Relaxed structures: I-42d MgGeAs2(110) on Fm-3m Li2S(111)

2 cells of MgGeAs2(110) on 7 of Li2S(111), with [1-1-1] along [1-21]; the film is strained by +4.8% and −0.4% in the plane and −1.2% along its normal. The learned potential PET-MAD placed the film on the substrate, for up to three pairs of terminations. DFT then relaxed up to 6 Å on each side of the interface, with the rest of the substrate held and the rest of the film rigid, and the same atoms of each slab alone.

The interface (44 As, 22 Ge, 84 Li, 22 Mg and 42 S atoms), relaxed in r2SCAN+rVV10:
214
Lattice="0 6.9318 0 -14.0073 -3.4659 0 0 0 56" pbc="T T F"
Li -14.004 -3.464 7.3
Li -12.003 0.002 7.3
Li -8.001 0.002 7.3
Li -3.998 0.002 7.3
Li -10.002 3.468 7.3
Li -6 3.468 7.3
Li -1.997 3.468 7.3
S -12.003 -2.309 7.961
S -14.004 1.157 7.961
S -10.002 1.157 7.961
S -6 1.157 7.961
S -1.998 1.157 7.961
S -8.001 4.623 7.961
S -3.999 4.623 7.961
Li -14.003 -1.153 8.806
Li -10.001 -1.153 8.806
Li -5.999 -1.153 8.806
Li -12.002 2.313 8.806
Li -8 2.313 8.806
Li -3.998 2.313 8.806
Li -1.997 5.779 8.806
Li -12.005 -2.311 10.417
Li -10.004 1.155 10.417
Li -6.002 1.155 10.417
Li -2 1.155 10.417
Li -8.003 4.621 10.417
Li -4.001 4.621 10.417
Li 0.001 4.621 10.417
S -10.004 -1.155 11.245
S -6.002 -1.155 11.245
S -12.005 2.311 11.245
S -8.003 2.311 11.245
S -4.001 2.311 11.245
S 0.001 2.311 11.245
S -2 5.777 11.245
Li -12.006 0 12.045
Li -8.004 0 12.045
Li -4.002 0 12.045
Li 0 0 12.045
Li -10.005 3.466 12.045
Li -6.003 3.466 12.045
Li -2.001 3.466 12.045
Li -10.005 -1.155 13.679
Li -6.003 -1.155 13.679
Li -12.006 2.311 13.679
Li -8.004 2.311 13.679
Li -4.002 2.311 13.679
Li 0 2.311 13.679
Li -2.001 5.777 13.679
S -12.006 0 14.496
S -8.004 0 14.496
S -4.002 0 14.496
S 0 0 14.496
S -10.005 3.466 14.496
S -6.003 3.466 14.496
S -2.001 3.466 14.496
Li -12.006 -2.311 15.313
Li -10.005 1.155 15.313
Li -6.003 1.155 15.313
Li -2.001 1.155 15.313
Li -8.004 4.621 15.313
Li -4.002 4.621 15.313
Li 0 4.621 15.313
Li -12.006 0 16.947
Li -8.004 0 16.947
Li -4.002 0 16.947
Li 0 0 16.947
Li -10.005 3.466 16.947
Li -6.003 3.466 16.947
Li -2.001 3.466 16.947
S -12.006 -2.311 17.764
S -10.005 1.155 17.764
S -6.003 1.155 17.764
S -2.001 1.155 17.764
S -8.004 4.621 17.764
S -4.002 4.621 17.764
S 0 4.621 17.764
Li -10.005 -1.155 18.581
Li -6.003 -1.155 18.581
Li -12.006 2.311 18.581
Li -8.004 2.311 18.581
Li -4.002 2.311 18.581
Li 0 2.311 18.581
Li -2.001 5.777 18.581
Li -12.006 -2.311 20.214
Li -10.005 1.155 20.214
Li -6.003 1.155 20.214
Li -2.001 1.155 20.214
Li -8.004 4.621 20.214
Li -4.002 4.621 20.214
Li 0 4.621 20.214
S -6.009 -1.157 20.991
S -14.001 -1.131 21.019
S -3.995 2.314 21.007
S -1.999 5.778 20.993
S -10.013 -1.184 21.082
S -11.975 2.31 21.068
S -8.031 2.317 21.051
Li -10.005 3.456 21.739
Li -14.004 -3.442 21.811
Li -8.009 -0.002 21.848
Li -3.997 0.001 21.823
Li -5.998 3.45 21.82
Li -12.006 -0.008 21.92
Li -2 3.49 21.859
Li -6.019 -1.164 23.403
Li -1.979 5.816 23.437
Li -3.96 2.291 23.454
Li -0.032 2.366 23.495
Li -9.991 -1.214 23.602
Li -12.021 2.308 23.581
Li -8.014 2.318 23.566
S -7.966 -0.016 24.235
S -3.993 0.002 24.243
S -0.021 0.052 24.166
S -5.989 3.424 24.215
S -12.021 0.005 24.39
S -2.013 3.535 24.352
Li -4.066 4.654 24.818
S -9.958 3.433 24.896
Li -5.96 1.123 24.957
Li -2.02 1.139 25.133
Li -12.171 -2.268 25.202
Li -9.947 0.928 25.156
Li -0.02 4.762 25.185
Li -7.786 4.713 25.3
As -5.947 4.94 27.299
As -12.936 3.148 27.406
Mg -10.233 3.059 27.399
As -9.112 0.441 27.678
As -2.111 2.111 27.672
Mg -3.397 4.45 27.97
Ge -13.736 -1.77 28.179
Ge -6.752 -0.001 28.167
As -12.585 -0.177 29.532
As -5.584 1.572 29.532
Mg -6.734 3.981 29.65
Ge -10.113 -0.421 29.704
Ge -3.117 1.248 29.714
Mg -13.672 2.225 29.718
As -9.381 4.174 29.706
As -2.331 5.877 29.834
Mg -13.646 -1.267 31.736
Mg -6.661 0.466 31.743
As -9.321 0.731 31.699
As -2.31 2.436 31.691
Ge -10.118 3.039 31.749
Ge -3.14 4.733 31.811
As -12.6 3.221 31.878
As -5.617 4.936 31.851
As -9.12 4.074 33.746
As -2.116 5.806 33.746
Mg -10.168 -0.437 33.849
Mg -3.165 1.296 33.849
Ge -13.636 2.182 33.837
Ge -6.633 3.915 33.837
As -12.831 -0.124 33.937
As -5.827 1.609 33.937
As -12.83 3.34 35.825
As -5.826 5.072 35.825
Ge -13.638 -1.287 35.922
Ge -6.634 0.446 35.922
Mg -10.166 3.034 35.911
Mg -3.162 4.767 35.911
As -9.123 0.61 36.011
As -2.119 2.343 36.011
As -12.622 -0.259 37.896
As -5.618 1.474 37.896
Ge -10.135 -0.417 37.987
Ge -3.131 1.316 37.987
Mg -13.67 2.163 37.999
Mg -6.666 3.896 37.999
As -9.329 4.209 38.087
As -2.325 5.942 38.087
As -9.328 0.74 39.975
As -2.325 2.473 39.975
Mg -13.668 -1.299 40.061
Mg -6.664 0.434 40.061
Ge -10.136 3.046 40.073
Ge -3.132 4.778 40.073
As -12.625 3.209 40.161
As -5.621 4.942 40.161
As -9.12 4.074 42.047
As -2.116 5.806 42.047
Mg -10.168 -0.437 42.15
Mg -3.165 1.296 42.15
Ge -13.636 2.182 42.138
Ge -6.633 3.915 42.138
As -12.831 -0.124 42.237
As -5.827 1.609 42.237
Ge -13.654 -1.287 44.212
Ge -6.65 0.446 44.212
Mg -10.155 3.037 44.214
As -12.847 3.328 44.157
Mg -3.152 4.769 44.214
As -5.843 5.061 44.157
As -9.135 0.598 44.316
As -2.132 2.331 44.316
As -12.63 -0.25 46.167
As -5.626 1.483 46.167
Ge -10.147 -0.433 46.313
Ge -3.143 1.299 46.313
Mg -13.636 2.167 46.417
Mg -6.632 3.9 46.417
As -9.306 4.197 46.45
As -2.302 5.93 46.45
Ge -10.589 2.789 47.91
Ge -3.585 4.522 47.91
Mg -13.866 -1.623 47.991
Mg -6.862 0.11 47.991
As -9.539 0.637 48.415
As -2.536 2.37 48.415
As -12.734 3.049 48.746
As -5.73 4.782 48.746

The strained slab of I-42d MgGeAs2(110) alone (44 As, 22 Ge and 22 Mg atoms), relaxed in r2SCAN+rVV10:
88
Lattice="0 6.9318 0 -14.0073 -3.4659 0 0 0 34.56" pbc="T T F"
As -12.968 3.2 6.526
As -5.965 4.932 6.526
As -9.148 0.375 6.882
As -2.144 2.109 6.883
Mg -10.458 2.739 7.278
Mg -3.455 4.472 7.278
Ge -13.752 -1.738 7.38
Ge -6.749 -0.006 7.38
As -12.605 -0.194 8.823
As -5.602 1.538 8.823
Mg -13.682 2.242 8.892
Mg -6.678 3.974 8.892
Ge -10.122 -0.437 8.962
Ge -3.119 1.297 8.962
As -9.33 4.186 9.107
As -2.327 5.919 9.107
Mg -13.661 -1.266 11.039
Mg -6.657 0.467 11.04
As -9.327 0.724 10.968
As -2.323 2.458 10.968
Ge -10.132 3.032 11.091
As -12.617 3.207 11.132
Ge -3.128 4.765 11.09
As -5.613 4.94 11.132
As -9.114 4.085 13.039
As -2.111 5.817 13.039
Mg -10.163 -0.426 13.142
Mg -3.159 1.307 13.142
Ge -13.631 2.193 13.13
Ge -6.627 3.926 13.13
As -12.825 -0.113 13.229
As -5.822 1.62 13.229
As -12.824 3.351 15.118
As -5.821 5.084 15.118
Ge -13.632 -1.276 15.215
Ge -6.628 0.457 15.215
Mg -10.16 3.045 15.204
Mg -3.156 4.778 15.204
As -9.117 0.621 15.304
As -2.113 2.354 15.304
As -12.616 -0.248 17.189
As -5.612 1.485 17.189
Ge -10.129 -0.406 17.28
Ge -3.125 1.327 17.28
Mg -13.664 2.174 17.292
Mg -6.661 3.907 17.292
As -9.323 4.22 17.38
As -2.32 5.953 17.38
As -9.322 0.751 19.268
As -2.319 2.484 19.268
Mg -13.662 -1.288 19.354
Mg -6.658 0.445 19.354
Ge -10.13 3.056 19.366
Ge -3.127 4.789 19.366
As -12.619 3.22 19.454
As -5.615 4.953 19.454
As -9.114 4.085 21.34
As -2.111 5.817 21.34
Mg -10.163 -0.426 21.443
Mg -3.159 1.307 21.443
Ge -13.631 2.193 21.431
Ge -6.627 3.926 21.431
As -12.825 -0.113 21.53
As -5.822 1.62 21.53
As -12.841 3.339 23.45
As -5.837 5.072 23.45
Ge -13.648 -1.276 23.505
Ge -6.644 0.457 23.505
Mg -10.149 3.048 23.507
Mg -3.146 4.781 23.507
As -9.13 0.609 23.609
As -2.126 2.342 23.609
As -12.624 -0.239 25.46
As -5.621 1.494 25.46
Ge -10.141 -0.422 25.606
Ge -3.138 1.31 25.606
Mg -13.63 2.178 25.71
Mg -6.627 3.911 25.71
As -9.3 4.208 25.743
As -2.296 5.941 25.743
Ge -10.583 2.8 27.203
Ge -3.58 4.533 27.203
Mg -13.86 -1.612 27.284
Mg -6.856 0.121 27.284
As -9.534 0.648 27.708
As -2.53 2.381 27.708
As -12.728 3.06 28.039
As -5.725 4.793 28.039
